Relaxed structures from a DFT study of CH2CHC adsorbed on Si-terminated C54-TiSi2(111)

They can include metastable forms and reference structures, such as a clean host or a free molecule. Learned potentials proposed many of the starting structures, and made any amorphous part.

A slab (C3H3Si48Ti24), relaxed in rev-vdW-DF2 with the first 30 atoms held:
78
Lattice="11.8869 0 0 -3.2621 11.4608 0 0 0 22.5" pbc="T T F"
Si 0.07 2.651 6
Si 6.014 2.651 6
Si 2.945 6.471 6
Si 8.889 6.471 6
Si -0.123 10.292 6
Si 5.82 10.292 6
Si 3.042 1.896 6.934
Si 8.986 1.896 6.934
Si -0.026 5.716 6.934
Si 5.917 5.716 6.934
Si 2.849 9.536 6.934
Si 8.792 9.536 6.934
Ti 5.072 0.384 7.256
Ti 11.016 0.384 7.256
Ti 2.004 4.204 7.256
Ti 7.947 4.204 7.256
Ti -1.065 8.024 7.256
Ti 4.879 8.024 7.256
Ti -0.968 3.448 8.19
Ti 4.975 3.448 8.19
Ti 1.907 7.269 8.19
Ti 7.85 7.269 8.19
Ti -1.162 11.089 8.19
Ti 4.782 11.089 8.19
Si 1.062 1.936 8.512
Si 7.005 1.936 8.512
Si 3.937 5.757 8.512
Si 9.88 5.757 8.512
Si 0.868 9.577 8.512
Si 6.812 9.577 8.512
Si 4.003 1.202 9.448
Si 3.796 8.844 9.448
Si 9.943 1.215 9.46
Si 0.921 5.016 9.462
Si 6.869 5.036 9.455
Si -2.135 8.846 9.463
Si 2.914 3.436 9.705
Si 8.853 3.456 9.714
Si -0.141 7.263 9.736
Si 5.793 7.273 9.725
Si 2.725 11.084 9.713
Si 8.681 11.078 9.735
Si 5.887 2.715 10.54
Si 2.822 6.521 10.539
Si 8.774 6.516 10.544
Si -0.226 10.329 10.534
Si -0.079 2.667 10.615
Si 5.707 10.362 10.555
Ti 2.019 1.163 11.102
Ti 7.907 1.179 11.068
Ti -1.079 4.98 11.143
Ti 4.863 5.004 11.117
Ti 1.805 8.819 11.127
Ti 7.742 8.834 11.14
Ti 4.956 0.441 11.887
Ti 10.903 0.44 11.92
Ti 1.921 4.288 11.865
Ti 7.806 4.262 11.88
Ti -1.194 8.08 11.9
Ti 4.738 8.067 11.9
Si 3.842 2.734 12.237
Si 3.675 10.388 12.206
Si 6.691 6.548 12.253
Si 0.744 6.557 12.267
Si -2.343 10.373 12.298
Si 9.665 2.685 12.407
Si 6.189 2.572 12.892
Si 3.092 6.431 12.903
Si 9.031 6.417 12.906
Si 6.005 10.046 12.922
Si -0.004 10.268 12.891
Si 0.47 2.752 13.009
C 10.843 1.898 13.636
C 10.872 0.672 14.305
C 6.433 11.251 14.466
H 8.752 0.339 14.614
H -0.101 0.369 14.827
H 6.583 10.518 15.276

A slab (C3H3Si48Ti24), relaxed in rev-vdW-DF2 with the first 30 atoms held:
78
Lattice="11.8869 0 0 -3.2621 11.4608 0 0 0 22.5" pbc="T T F"
Si 0.07 2.651 6
Si 6.014 2.651 6
Si 2.945 6.471 6
Si 8.889 6.471 6
Si -0.123 10.292 6
Si 5.82 10.292 6
Si 3.042 1.896 6.934
Si 8.986 1.896 6.934
Si -0.026 5.716 6.934
Si 5.917 5.716 6.934
Si 2.849 9.536 6.934
Si 8.792 9.536 6.934
Ti 5.072 0.384 7.256
Ti 11.016 0.384 7.256
Ti 2.004 4.204 7.256
Ti 7.947 4.204 7.256
Ti -1.065 8.024 7.256
Ti 4.879 8.024 7.256
Ti -0.968 3.448 8.19
Ti 4.975 3.448 8.19
Ti 1.907 7.269 8.19
Ti 7.85 7.269 8.19
Ti -1.162 11.089 8.19
Ti 4.782 11.089 8.19
Si 1.062 1.936 8.512
Si 7.005 1.936 8.512
Si 3.937 5.757 8.512
Si 9.88 5.757 8.512
Si 0.868 9.577 8.512
Si 6.812 9.577 8.512
Si -2.133 8.846 9.443
Si 3.789 8.86 9.448
Si 3.993 1.215 9.453
Si 9.93 1.199 9.459
Si 0.919 5.028 9.455
Si 6.875 5.028 9.472
Si 2.912 3.444 9.722
Si 8.87 3.449 9.744
Si -0.144 7.276 9.727
Si 5.771 7.262 9.732
Si 2.72 11.102 9.729
Si 8.66 11.083 9.708
Si -0.054 2.706 10.534
Si 5.9 2.7 10.543
Si 2.818 6.527 10.486
Si 8.801 6.516 10.512
Si -0.24 10.354 10.539
Si 5.659 10.307 10.587
Ti 1.986 1.186 11.111
Ti 7.928 1.164 11.14
Ti -1.076 5 11.142
Ti 4.851 4.998 11.113
Ti 1.779 8.813 11.098
Ti 7.776 8.806 11.097
Ti 4.918 0.453 11.879
Ti 10.926 0.475 11.868
Ti 1.849 4.261 11.89
Ti 7.809 4.272 11.906
Ti -1.203 8.104 11.876
Ti 4.77 8.094 12.002
Si 3.807 2.748 12.248
Si -2.305 10.388 12.236
Si 9.736 2.727 12.269
Si 0.724 6.581 12.28
Si 6.651 6.551 12.346
Si 3.514 10.394 12.468
Si 3.051 6.396 12.8
Si 0.198 2.618 12.897
Si 6.147 2.61 12.902
Si 9.012 6.443 12.867
Si 0.033 10.234 12.897
Si 6.213 10.314 12.949
C 4.686 9.567 13.664
C 5.79 7.409 14.229
C 4.627 8.291 14.274
H 6.738 7.904 14.486
H 5.656 6.459 14.762
H 3.741 7.982 14.839

A slab (C3H3Si48Ti24), relaxed in rev-vdW-DF2 with the first 30 atoms held:
78
Lattice="11.8869 0 0 -3.2621 11.4608 0 0 0 22.5" pbc="T T F"
Si 0.07 2.651 6
Si 6.014 2.651 6
Si 2.945 6.471 6
Si 8.889 6.471 6
Si -0.123 10.292 6
Si 5.82 10.292 6
Si 3.042 1.896 6.934
Si 8.986 1.896 6.934
Si -0.026 5.716 6.934
Si 5.917 5.716 6.934
Si 2.849 9.536 6.934
Si 8.792 9.536 6.934
Ti 5.072 0.384 7.256
Ti 11.016 0.384 7.256
Ti 2.004 4.204 7.256
Ti 7.947 4.204 7.256
Ti -1.065 8.024 7.256
Ti 4.879 8.024 7.256
Ti -0.968 3.448 8.19
Ti 4.975 3.448 8.19
Ti 1.907 7.269 8.19
Ti 7.85 7.269 8.19
Ti -1.162 11.089 8.19
Ti 4.782 11.089 8.19
Si 1.062 1.936 8.512
Si 7.005 1.936 8.512
Si 3.937 5.757 8.512
Si 9.88 5.757 8.512
Si 0.868 9.577 8.512
Si 6.812 9.577 8.512
Si -2.148 8.854 9.448
Si 4.011 1.205 9.452
Si 9.944 1.21 9.453
Si 0.932 5.034 9.468
Si 6.87 5.03 9.451
Si 3.805 8.844 9.457
Si 2.92 3.438 9.731
Si -0.136 7.27 9.742
Si 5.798 7.272 9.724
Si 2.724 11.082 9.729
Si 8.669 11.098 9.72
Si 8.883 3.467 9.767
Si 5.88 2.692 10.542
Si 2.827 6.505 10.539
Si -0.234 10.326 10.533
Si 5.693 10.352 10.534
Si -0.043 2.726 10.567
Si 8.756 6.552 10.586
Ti 2.005 1.164 11.087
Ti 7.928 1.187 11.123
Ti 4.876 5.01 11.143
Ti 1.808 8.81 11.13
Ti 7.724 8.848 11.082
Ti -1.071 5.023 11.214
Ti 4.932 0.436 11.896
Ti 10.915 0.44 11.903
Ti 1.865 4.262 11.901
Ti 7.808 4.285 11.934
Ti -1.238 8.059 11.873
Ti 4.766 8.073 11.898
Si 9.808 2.679 12.241
Si -2.322 10.348 12.243
Si 3.637 10.38 12.248
Si 3.806 2.73 12.27
Si 0.732 6.569 12.315
Si 6.82 6.604 12.251
Si 0.389 2.449 12.904
Si 6.145 2.608 12.902
Si 3.073 6.445 12.896
Si 0.01 10.219 12.892
Si 5.977 10.247 12.888
Si 9.118 6.34 13.133
C 9.536 4.24 13.229
C 10.112 4.663 14.426
H -0.808 4.273 14.776
C 9.495 5.857 15.006
H 8.501 5.698 15.448
H -1.762 6.495 15.636
